Relaxed structures from a DFT study of these cases:
- an O vacancy near the interface of amorphous HfO2 on amorphous InGaZn4O7
- an O vacancy with added F near the interface of amorphous HfO2 on amorphous InGaZn4O7

They can include metastable forms and reference structures, such as a clean host or a free molecule. Learned potentials proposed many of the starting structures, and made any amorphous part.

A periodic cell (FGa11Hf40In11O156Zn44, net moment 1 μB), relaxed in r2SCAN:
263
Lattice="11 0 0 0 11 0 0 0 26.5684" pbc="T T T"
O 4.407 8.597 0.124
O 10.925 7.09 0.54
O 2.952 6.442 0.672
In 1.472 2.505 0.862
O 6.784 8.951 0.904
O 9.717 9.478 0.856
Zn 7.345 7.091 1.121
Zn 0.139 10.78 1.075
O 6.177 5.539 1.307
O 1.902 9.977 1.306
Zn 5.896 1.787 1.45
O 1.268 4.466 1.484
Zn 2.883 8.36 1.47
O 5.187 10.964 1.499
In 7.992 10.497 1.595
O 10.852 1.559 2.021
Zn 4.436 5.983 1.997
Zn 3.336 0.052 2.127
Zn 10.162 7.903 2.187
O 7.795 1.441 2.286
O 2.625 1.838 2.478
O 5.364 3.257 2.548
Zn 5.547 9.123 2.518
O 8.892 4.122 2.664
Zn 6.915 4.348 2.701
Ga 9.291 2.358 2.777
O 8.416 7.25 2.776
O 4.236 7.787 2.863
Zn 1.459 5.171 3.232
O 3.443 5.408 3.612
O 0.106 6.517 3.632
O 7.048 9.952 3.571
Zn 0.977 1.835 3.724
In 3.73 3.204 3.757
O 10.264 9.18 3.888
O 3.99 10.562 3.976
In 9.035 5.707 4.121
Zn 5.786 0.234 4.379
O 1.707 3.522 4.435
O 9.953 1.877 4.509
O 2.188 8.357 4.535
Zn 8.215 8.709 4.484
O 7.081 4.878 4.614
Ga 3.601 7.026 4.623
Zn 10.146 10.94 4.721
Ga 0.403 7.959 4.759
O 5.038 2.053 5.022
O 1.272 0.293 5.084
Ga 2.744 10.027 5.157
Zn 6.378 3.357 5.488
O 8.277 7.196 5.666
O 5.059 7.385 5.688
Zn 1.054 4.69 5.918
O 10.056 4.964 5.855
Zn 9.568 3.069 6.108
Zn 6.526 6.139 6.095
O 8.888 10.367 6.088
O 2.398 6.104 6.239
O 6.008 10.841 6.374
Ga 1.188 1.351 6.637
O 0.102 7.938 6.567
O 7.776 2.413 6.727
Zn 5.37 8.979 6.729
Zn 4.683 1.31 6.769
Ga 7.693 0.496 6.924
O 0.466 2.999 6.925
O 5.353 4.501 6.877
O 3.292 9.482 6.874
In 9.472 6.572 7.322
O 2.858 1.125 7.393
Zn 10.206 9.566 7.36
Zn 3.709 5.293 7.475
Zn 1.998 7.674 7.541
O 0.092 0.308 7.7
O 7.64 5.523 7.962
O 6.352 8.34 8.336
In 6.602 3.644 8.412
O 5.231 2.019 8.51
Ga 2.672 10.464 8.46
O 7.707 0.27 8.742
Zn 0.642 3.888 8.715
O 10.694 5.577 8.738
O 9.412 8.395 8.749
O 3.486 6.901 8.835
O 1.467 9.096 8.843
O 2.606 4.149 8.88
Zn 3.323 2.363 9.206
Ga 0.24 0.934 9.437
Zn 4.635 8.361 9.418
Zn 5.764 0.533 9.606
In 6.732 6.454 9.591
O 4.203 10.256 9.593
O 2.045 0.786 9.829
O 10.669 2.604 9.817
In 7.712 9.343 9.786
O 5.34 4.898 10.043
In 10.942 8.947 10.299
Zn 8.281 1.367 10.415
O 7.372 3.125 10.425
In 3.286 5.512 10.438
O 10.107 10.892 10.394
Ga 10.273 5.919 10.467
O 6.047 8.001 10.845
O 8.421 6.128 10.89
O 4.063 2.11 11.056
O 0.529 7.117 11.089
O 6.919 10.994 11.099
Zn 5.572 3.361 11.36
In 3.336 -0.001 11.522
O 8.934 8.87 11.506
Zn 8.406 4.276 11.652
O 10.404 4.56 11.738
Zn 10.763 2.633 11.769
O 1.591 9.813 11.939
O 2.275 4.611 12.09
O 3.703 6.886 12.123
Zn 2.063 7.964 12.143
Zn 9.385 10.635 12.237
O 9.082 1.613 12.312
Zn 2.74 2.688 12.397
Zn 8.28 7.386 12.536
Ga 5.167 7.956 12.53
O 4.703 9.742 12.6
Zn 6.369 10.793 12.935
O 1.016 1.846 12.987
Zn 0.58 5.452 13.048
O 5.149 4.014 13.182
O 6.52 7.047 13.435
O 3.722 0.951 13.484
O 8.182 4.124 13.597
Zn 3.503 5.147 13.598
Zn 1.036 10.885 13.665
O 6.538 1.617 13.806
O 1.358 7.149 13.765
Ga 8.264 2.286 13.869
O 9.506 6.692 13.91
O 10.188 10.005 13.887
Zn 6.474 5.1 13.992
Zn 10.71 8.15 14.298
O 7.136 9.604 14.3
O 2.959 3.232 14.407
Zn 4.07 10.277 14.609
Hf 4.805 2.246 14.689
O 10.938 4.309 14.653
O 4.479 8.231 14.769
O 2.16 9.771 14.896
Hf 1.136 2.725 14.979
O 9.283 1.549 15.215
Hf 9.268 5.269 15.347
O 3.106 5.787 15.436
Hf 2.536 7.732 15.37
Hf 8.715 10.362 15.365
Hf 6.485 7.866 15.521
O 0.938 0.902 15.622
O 7.243 5.913 15.635
O 4.754 0.716 16.06
O 5.119 3.794 16.06
O 8.434 8.378 16.135
O 0.618 7.985 16.151
O 8.194 3.785 16.284
O 7.497 0.488 16.551
O 10.205 10.034 16.637
O 1.847 3.327 16.814
Hf 1.264 10.31 16.844
O 5.808 9.128 16.988
Hf 3.402 4.64 17.102
O 9.799 6.046 17.146
O 5.379 6.592 17.076
O 2.863 8.794 17.185
Hf 8.712 2.073 17.261
Hf 6.6 4.742 17.406
Hf 10.065 8.06 17.446
Hf 5.845 0.069 17.677
O 1.961 0.685 18.08
O 10.264 3.524 18.082
Hf 4.366 7.965 18.137
O 10.178 1.049 18.295
O 2.97 6.229 18.306
O 7.255 2.911 18.392
Hf 0.933 2.3 18.505
O 4.887 4.28 18.52
O 0.296 9.409 18.662
O 7.683 5.871 18.818
O 8.734 8.69 18.915
O 7.541 0.341 19.001
O 4.839 9.768 19.071
O 5.061 1.45 19.2
O 2.332 3.79 19.223
Hf 9.584 5.097 19.195
O 0.339 6.868 19.357
Hf 9.401 10.619 19.569
F 5.617 7.284 19.819
Hf 4.191 3.209 20.091
Hf 1.872 5.657 20.084
Hf 7.75 7.668 20.31
Hf 7.244 1.997 20.366
O 8.683 3.658 20.423
Hf 1.078 8.75 20.368
O 0.681 1.973 20.515
O 2.842 7.573 20.564
O 2.419 10.288 20.57
Hf 4.372 10.956 20.585
O 10.988 4.661 20.725
O 9.031 1.132 20.858
O 9.072 6.444 20.938
O 5.899 3.422 21.102
O 10.917 10.337 21.064
O 3.364 1.647 21.232
O 3.565 4.968 21.212
O 8.405 9.499 21.292
O 6.194 0.487 21.42
Hf 10.088 2.739 21.561
Hf 4.623 7.408 21.768
Hf 1.611 0.685 21.875
O 4.702 9.446 21.947
O 6.686 7.978 22.068
O 10.975 8.005 22.083
O 1.427 5.963 22.316
Hf 10.245 5.882 22.502
O 5.714 5.899 22.643
O 7.802 2.513 22.655
Hf 6.635 10.023 22.72
O 10.847 1.133 22.944
O 1.704 3.225 22.943
Hf 9.911 9.879 22.856
Hf 6.538 4.074 22.975
O 1.693 9.719 23.055
O 10.293 3.939 23.202
Hf 2.931 4.639 23.155
O 8.262 5.494 23.39
O 3.559 7.316 23.404
Hf 1.51 7.72 23.515
O 8.301 10.899 23.548
O 4.621 3.474 23.629
O 2.341 0.987 23.834
O 8.806 8.287 23.786
Hf 7.111 7.065 24.103
O 5.742 0.574 24.214
Hf 0.546 2.426 24.51
O 10.918 6.7 24.467
O 6.075 8.874 24.474
Hf 7.742 1.502 24.657
O 10.804 9.629 24.732
Hf 4.076 1.87 24.856
Zn 9.15 4.122 24.909
O 2.432 5.667 24.85
O 7.205 3.593 24.964
O 9.544 2.079 25.089
Hf 1.868 10.408 25.09
O 5.592 6.094 25.243
O 2.129 8.37 25.337
Hf 3.901 7.123 25.518
O 2.416 2.907 25.598
O 10.992 4.086 25.733
Hf 9.825 8.094 25.659
O 3.701 0.017 25.765
O 8.174 6.965 25.898
O 0.804 0.879 26.056
Hf 5.588 10.16 26.063
O 7.319 0.346 26.294
Zn 5.928 4.388 26.28
O 5.161 2.573 26.354
Hf 1.085 5.625 26.424

A periodic cell (FGa11Hf40In11O156Zn44, charge +1), relaxed in r2SCAN:
263
Lattice="11 0 0 0 11 0 0 0 26.5684" pbc="T T T"
O 4.412 8.607 0.14
O 10.934 7.101 0.544
O 2.957 6.457 0.678
In 1.478 2.508 0.856
O 6.796 8.958 0.899
O 9.724 9.488 0.86
Zn 7.351 7.096 1.114
Zn 0.157 10.779 1.067
O 6.184 5.544 1.315
Zn 5.905 1.793 1.439
O 1.893 9.973 1.405
O 1.28 4.469 1.488
Zn 2.88 8.364 1.467
O 5.192 10.971 1.51
In 7.997 10.51 1.582
O 10.863 1.564 2.026
Zn 4.44 5.997 1.989
Zn 3.344 0.058 2.141
Zn 10.172 7.915 2.181
O 7.805 1.443 2.299
O 2.633 1.85 2.48
Zn 5.554 9.13 2.496
O 5.387 3.252 2.567
O 8.903 4.124 2.675
Zn 6.928 4.356 2.7
Ga 9.304 2.36 2.776
O 8.428 7.253 2.78
O 4.25 7.796 2.873
Zn 1.474 5.175 3.232
O 3.454 5.418 3.621
O 0.118 6.515 3.646
O 7.056 9.954 3.569
Zn 0.989 1.839 3.72
In 3.738 3.21 3.748
O 10.267 9.18 3.9
O 3.996 10.578 3.995
In 9.048 5.709 4.122
Zn 5.795 0.232 4.376
O 1.723 3.523 4.447
Zn 8.215 8.69 4.45
O 9.963 1.88 4.514
O 7.093 4.882 4.621
Ga 3.623 7.047 4.61
O 2.197 8.358 4.56
Zn 10.145 10.943 4.719
Ga 0.409 7.962 4.764
O 5.04 2.059 5.028
O 1.278 0.3 5.09
Ga 2.748 10.035 5.163
Zn 6.375 3.364 5.478
O 8.28 7.2 5.668
O 5.056 7.386 5.711
Zn 1.055 4.692 5.922
O 10.057 4.966 5.862
Zn 9.569 3.072 6.105
Zn 6.532 6.146 6.093
O 8.899 10.397 6.102
O 2.386 6.102 6.263
O 6.016 10.849 6.377
Ga 1.19 1.357 6.64
O 0.098 7.944 6.571
O 7.776 2.427 6.733
Zn 5.373 8.99 6.739
Zn 4.683 1.307 6.766
Ga 7.695 0.509 6.933
O 0.465 3 6.928
O 5.355 4.507 6.875
O 3.301 9.5 6.88
In 9.472 6.58 7.323
O 2.861 1.141 7.399
Zn 10.203 9.573 7.362
Zn 3.716 5.307 7.474
Zn 1.996 7.672 7.547
O 0.112 0.303 7.708
O 7.633 5.534 7.969
O 6.354 8.352 8.346
In 6.592 3.66 8.414
O 5.239 2.026 8.502
Ga 2.67 10.47 8.463
O 7.707 0.281 8.748
Zn 0.646 3.894 8.718
O 10.687 5.577 8.733
O 9.407 8.399 8.748
O 3.5 6.907 8.84
O 1.473 9.094 8.842
O 2.609 4.156 8.881
Zn 3.325 2.368 9.202
Ga 0.243 0.937 9.442
Zn 4.637 8.371 9.44
Zn 5.756 0.552 9.62
In 6.735 6.469 9.6
O 4.204 10.265 9.591
O 2.047 0.789 9.831
O 10.674 2.608 9.813
In 7.713 9.355 9.793
O 5.348 4.902 10.029
In 10.946 8.952 10.302
Zn 8.278 1.37 10.422
O 7.375 3.132 10.41
In 3.293 5.518 10.439
O 10.106 10.892 10.388
Ga 10.274 5.925 10.464
O 8.424 6.13 10.884
O 6.051 8.004 10.855
O 4.078 2.11 11.04
O 0.532 7.119 11.074
O 6.914 10.997 11.097
Zn 5.579 3.367 11.36
In 3.33 0 11.523
O 8.936 8.873 11.499
Zn 8.409 4.28 11.65
O 10.408 4.563 11.727
Zn 10.767 2.638 11.769
O 1.584 9.81 11.923
O 2.284 4.608 12.075
O 3.704 6.898 12.096
Zn 2.063 7.967 12.145
Zn 9.395 10.637 12.238
O 9.082 1.615 12.302
Zn 2.752 2.684 12.392
Zn 8.284 7.394 12.542
Ga 5.162 7.959 12.557
O 4.703 9.747 12.585
Zn 6.367 10.795 12.937
O 1.023 1.843 12.969
Zn 0.571 5.453 13.051
O 5.148 4.021 13.166
O 6.529 7.039 13.429
O 3.723 0.954 13.466
O 8.178 4.12 13.583
Zn 3.496 5.138 13.599
Zn 1.035 10.885 13.667
O 6.538 1.622 13.791
O 1.364 7.141 13.757
Ga 8.266 2.285 13.87
O 9.518 6.684 13.898
O 10.193 9.998 13.879
Zn 6.473 5.095 13.997
Zn 10.715 8.144 14.306
O 7.148 9.601 14.283
O 2.96 3.229 14.395
O 10.936 4.299 14.638
Zn 4.072 10.278 14.604
Hf 4.807 2.247 14.685
O 4.488 8.221 14.73
O 2.167 9.759 14.878
Hf 1.137 2.72 14.973
O 9.291 1.542 15.205
Hf 9.272 5.266 15.347
O 3.111 5.782 15.427
Hf 2.543 7.727 15.366
Hf 8.721 10.357 15.362
Hf 6.493 7.863 15.519
O 0.95 0.891 15.599
O 7.251 5.91 15.63
O 4.752 0.713 16.044
O 5.122 3.796 16.046
O 0.627 7.976 16.146
O 8.439 8.375 16.129
O 8.197 3.776 16.269
O 7.497 0.488 16.536
O 10.216 10.026 16.627
O 1.844 3.325 16.802
Hf 1.274 10.309 16.839
O 5.803 9.133 16.969
Hf 3.401 4.639 17.102
O 9.806 6.044 17.139
O 5.385 6.6 17.065
O 2.876 8.799 17.169
Hf 8.712 2.069 17.259
Hf 6.606 4.742 17.403
Hf 10.077 8.057 17.448
Hf 5.847 0.072 17.668
O 1.963 0.692 18.067
O 10.262 3.523 18.08
Hf 4.373 7.967 18.134
O 10.184 1.047 18.283
O 2.973 6.235 18.294
O 7.261 2.922 18.387
Hf 0.933 2.305 18.499
O 4.891 4.283 18.509
O 0.309 9.41 18.654
O 7.688 5.875 18.809
O 8.741 8.695 18.91
O 7.55 0.356 18.985
O 4.854 9.769 19.066
O 5.067 1.454 19.19
O 2.337 3.799 19.206
Hf 9.586 5.1 19.193
O 0.338 6.871 19.347
Hf 9.406 10.625 19.562
F 5.623 7.285 19.816
Hf 4.194 3.214 20.086
Hf 1.875 5.664 20.077
Hf 7.753 7.676 20.306
Hf 7.247 2.003 20.362
O 8.684 3.665 20.424
Hf 1.084 8.756 20.366
O 0.683 1.981 20.508
O 2.847 7.577 20.554
O 2.424 10.295 20.556
Hf 4.378 10.961 20.576
O 10.992 4.667 20.723
O 9.035 1.138 20.852
O 9.074 6.449 20.934
O 5.901 3.428 21.098
O 10.92 10.343 21.056
O 3.366 1.654 21.219
O 3.564 4.971 21.205
O 8.406 9.506 21.288
O 6.199 0.491 21.414
Hf 10.09 2.745 21.558
Hf 4.626 7.417 21.766
Hf 1.615 0.692 21.861
O 4.702 9.454 21.944
O 6.688 7.985 22.067
O 10.975 8.011 22.081
O 1.43 5.975 22.314
Hf 10.249 5.887 22.495
O 5.712 5.907 22.649
O 7.804 2.516 22.654
Hf 6.634 10.028 22.717
Hf 9.909 9.886 22.847
O 10.855 1.139 22.941
O 1.709 3.243 22.945
Hf 6.541 4.08 22.969
O 1.698 9.725 23.036
O 10.296 3.943 23.202
Hf 2.938 4.655 23.153
O 8.264 5.501 23.387
O 3.558 7.321 23.4
Hf 1.508 7.728 23.514
O 8.301 10.903 23.548
O 4.624 3.482 23.629
O 2.357 1 23.816
O 8.805 8.295 23.788
Hf 7.113 7.071 24.101
O 5.739 0.582 24.218
Hf 0.548 2.441 24.503
O 10.923 6.706 24.47
O 6.065 8.878 24.476
Hf 7.749 1.512 24.649
O 10.813 9.63 24.722
Hf 4.081 1.88 24.856
Zn 9.151 4.132 24.906
O 2.438 5.681 24.856
O 7.205 3.599 24.961
O 9.548 2.085 25.09
Hf 1.87 10.424 25.052
O 5.595 6.107 25.252
O 2.142 8.395 25.331
Hf 3.905 7.141 25.514
O 2.414 2.912 25.595
O 10.993 4.094 25.738
Hf 9.83 8.099 25.653
O 3.693 0.024 25.772
O 8.182 6.966 25.898
O 0.814 0.877 26.056
Hf 5.584 10.171 26.058
O 7.308 0.367 26.299
Zn 5.928 4.399 26.272
O 5.154 2.59 26.363
Hf 1.089 5.63 26.425

A periodic cell (FGa11Hf40In11O156Zn44, charge +1), relaxed in HSE06:
263
Lattice="11 0 0 0 11 0 0 0 26.5684" pbc="T T T"
O 4.41 8.606 0.125
O 10.933 7.097 0.537
O 2.951 6.461 0.662
In 1.484 2.507 0.855
O 6.793 8.954 0.894
O 9.722 9.488 0.866
Zn 7.35 7.086 1.106
Zn 0.162 10.782 1.064
O 6.173 5.539 1.315
Zn 5.911 1.785 1.426
Zn 2.875 8.37 1.439
O 1.889 9.977 1.432
O 1.285 4.466 1.47
O 5.18 10.967 1.499
In 7.991 10.501 1.564
O 10.876 1.575 2.02
Zn 4.43 6.014 1.982
Zn 3.338 0.068 2.158
Zn 10.176 7.903 2.183
O 7.829 1.425 2.273
O 2.635 1.865 2.475
Zn 5.55 9.142 2.484
O 5.394 3.228 2.577
O 8.896 4.112 2.688
Zn 6.918 4.357 2.705
Ga 9.31 2.353 2.763
O 8.435 7.23 2.779
O 4.239 7.81 2.864
Zn 1.481 5.171 3.215
O 3.46 5.425 3.622
O 7.055 9.948 3.562
Zn 0.993 1.847 3.725
In 3.744 3.211 3.74
O 0.119 6.505 3.657
O 10.267 9.168 3.914
O 3.987 10.578 4.01
In 9.046 5.692 4.125
Zn 5.786 0.216 4.396
O 1.737 3.531 4.437
Zn 8.216 8.655 4.409
O 9.966 1.876 4.499
O 7.092 4.875 4.623
Ga 3.633 7.062 4.591
O 2.194 8.351 4.59
Zn 10.14 10.939 4.724
Ga 0.406 7.947 4.776
O 5.024 2.077 5.039
O 1.281 0.306 5.101
Ga 2.74 10.033 5.175
Zn 6.37 3.368 5.505
O 8.282 7.187 5.665
O 5.056 7.397 5.699
Zn 1.052 4.679 5.92
O 10.049 4.957 5.86
Zn 9.572 3.059 6.098
Zn 6.525 6.147 6.081
O 8.905 10.431 6.12
O 2.372 6.084 6.291
O 6.017 10.857 6.386
O 0.08 7.933 6.576
Ga 1.194 1.344 6.657
O 7.774 2.429 6.746
Zn 4.678 1.317 6.774
Zn 5.363 8.99 6.757
Ga 7.689 0.519 6.949
O 0.467 2.986 6.93
O 5.364 4.521 6.9
O 3.301 9.511 6.889
In 9.463 6.564 7.319
O 2.86 1.134 7.413
Zn 10.183 9.567 7.358
Zn 3.709 5.303 7.496
Zn 1.986 7.652 7.561
O 0.138 0.28 7.726
O 7.636 5.534 7.998
In 6.586 3.671 8.431
O 6.343 8.351 8.368
O 5.246 2.036 8.51
Ga 2.666 10.461 8.476
Zn 0.641 3.892 8.725
O 10.671 5.574 8.738
O 9.389 8.396 8.746
O 7.7 0.27 8.758
O 2.608 4.152 8.913
O 3.499 6.896 8.864
O 1.479 9.078 8.858
Zn 3.325 2.36 9.215
Ga 0.256 0.922 9.454
Zn 4.631 8.363 9.468
Zn 5.747 0.541 9.613
In 6.737 6.468 9.611
O 4.197 10.259 9.606
O 2.055 0.777 9.84
O 10.694 2.59 9.82
In 7.702 9.352 9.797
O 5.354 4.909 10.044
In 10.922 8.94 10.271
Zn 8.257 1.368 10.435
O 7.367 3.135 10.414
O 10.124 10.875 10.395
In 3.307 5.513 10.456
Ga 10.261 5.928 10.465
O 8.417 6.125 10.891
O 6.059 7.993 10.863
O 4.073 2.1 11.054
O 0.497 7.138 11.077
O 6.908 10.992 11.096
Zn 5.569 3.361 11.368
O 8.92 8.871 11.487
In 3.333 10.996 11.537
Zn 8.415 4.279 11.652
O 10.412 4.564 11.72
Zn 10.761 2.635 11.773
O 1.6 9.831 11.947
O 2.299 4.62 12.091
O 3.693 6.929 12.068
Zn 2.04 7.974 12.139
Zn 9.403 10.624 12.233
O 9.077 1.612 12.303
Zn 2.754 2.688 12.407
Zn 8.278 7.394 12.544
Ga 5.155 7.96 12.554
O 4.703 9.746 12.594
Zn 6.356 10.801 12.938
O 1.024 1.859 12.981
Zn 0.56 5.455 13.061
O 5.147 4.024 13.18
O 6.515 7.048 13.438
O 3.734 0.955 13.474
O 8.177 4.117 13.586
Zn 3.49 5.121 13.629
Zn 1.032 10.885 13.677
O 6.536 1.626 13.795
O 1.36 7.148 13.759
Ga 8.261 2.285 13.866
O 9.51 6.683 13.907
O 10.181 10 13.884
Zn 6.481 5.099 13.999
Zn 10.707 8.145 14.313
O 7.147 9.609 14.292
O 2.96 3.22 14.415
O 10.928 4.3 14.648
Zn 4.062 10.279 14.618
Hf 4.808 2.248 14.693
O 4.476 8.22 14.743
O 2.161 9.766 14.903
Hf 1.131 2.72 14.979
O 9.27 1.546 15.208
Hf 9.267 5.272 15.361
O 3.095 5.786 15.446
Hf 2.531 7.732 15.371
Hf 8.715 10.364 15.37
Hf 6.488 7.87 15.518
O 0.933 0.896 15.605
O 7.251 5.917 15.636
O 4.758 0.719 16.052
O 5.114 3.802 16.056
O 0.616 7.982 16.149
O 8.436 8.382 16.13
O 8.189 3.789 16.279
O 7.5 0.49 16.554
O 10.209 10.029 16.63
O 1.829 3.329 16.807
Hf 1.263 10.311 16.845
O 5.798 9.136 16.97
Hf 3.391 4.636 17.114
O 5.39 6.604 17.067
O 9.802 6.051 17.155
O 2.866 8.79 17.177
Hf 8.708 2.079 17.26
Hf 6.594 4.745 17.404
Hf 10.063 8.068 17.446
Hf 5.848 0.074 17.675
O 1.95 0.699 18.066
O 10.252 3.52 18.076
Hf 4.377 7.973 18.125
O 10.171 1.052 18.29
O 2.98 6.236 18.305
O 7.256 2.918 18.388
Hf 0.924 2.308 18.499
O 4.883 4.277 18.511
O 0.294 9.415 18.656
O 7.678 5.872 18.819
O 8.736 8.695 18.916
O 7.54 0.348 18.999
O 4.845 9.774 19.059
O 5.065 1.45 19.197
O 2.338 3.8 19.197
Hf 9.56 5.081 19.201
O 0.37 6.897 19.379
Hf 9.4 10.626 19.566
F 5.623 7.304 19.819
Hf 4.188 3.211 20.087
Hf 1.88 5.669 20.077
Hf 7.758 7.674 20.312
Hf 7.238 1.994 20.364
O 8.678 3.652 20.424
Hf 1.078 8.75 20.363
O 0.677 1.981 20.509
O 2.844 7.572 20.575
O 2.422 10.29 20.56
Hf 4.372 10.958 20.574
O 10.983 4.667 20.714
O 9.027 1.133 20.856
O 9.079 6.443 20.924
O 5.895 3.421 21.097
O 10.913 10.336 21.057
O 3.358 1.647 21.209
O 3.554 4.955 21.206
O 8.405 9.499 21.291
O 6.187 0.487 21.416
Hf 10.085 2.733 21.558
Hf 4.626 7.421 21.768
Hf 1.608 0.686 21.854
O 4.708 9.45 21.939
O 6.69 7.98 22.069
O 10.973 8.008 22.086
O 1.424 5.971 22.314
Hf 10.254 5.879 22.483
O 7.789 2.51 22.653
O 5.706 5.907 22.65
Hf 6.63 10.026 22.718
Hf 9.904 9.875 22.847
O 10.856 1.142 22.936
O 1.704 3.246 22.959
Hf 6.534 4.08 22.963
O 1.688 9.725 23.032
O 10.289 3.942 23.189
Hf 2.933 4.654 23.151
O 8.259 5.502 23.377
O 3.552 7.318 23.396
Hf 1.503 7.726 23.511
O 8.297 10.896 23.547
O 4.616 3.484 23.629
O 2.356 0.999 23.806
O 8.804 8.296 23.792
Hf 7.115 7.07 24.099
O 5.741 0.579 24.218
Hf 0.544 2.439 24.504
O 10.924 6.706 24.467
O 6.066 8.877 24.468
Hf 7.743 1.509 24.639
O 10.815 9.622 24.718
Hf 4.074 1.878 24.853
O 7.199 3.596 24.948
Zn 9.146 4.125 24.892
O 2.438 5.684 24.852
Hf 1.868 10.426 25.034
O 9.541 2.089 25.08
O 5.594 6.115 25.25
O 2.145 8.399 25.32
Hf 3.902 7.142 25.502
O 2.411 2.902 25.6
O 10.993 4.093 25.726
Hf 9.832 8.096 25.65
O 3.691 0.021 25.752
O 8.187 6.963 25.893
O 0.817 0.876 26.048
Hf 5.581 10.17 26.053
O 7.302 0.363 26.291
Zn 5.923 4.4 26.262
O 5.151 2.588 26.354
Hf 1.085 5.626 26.411
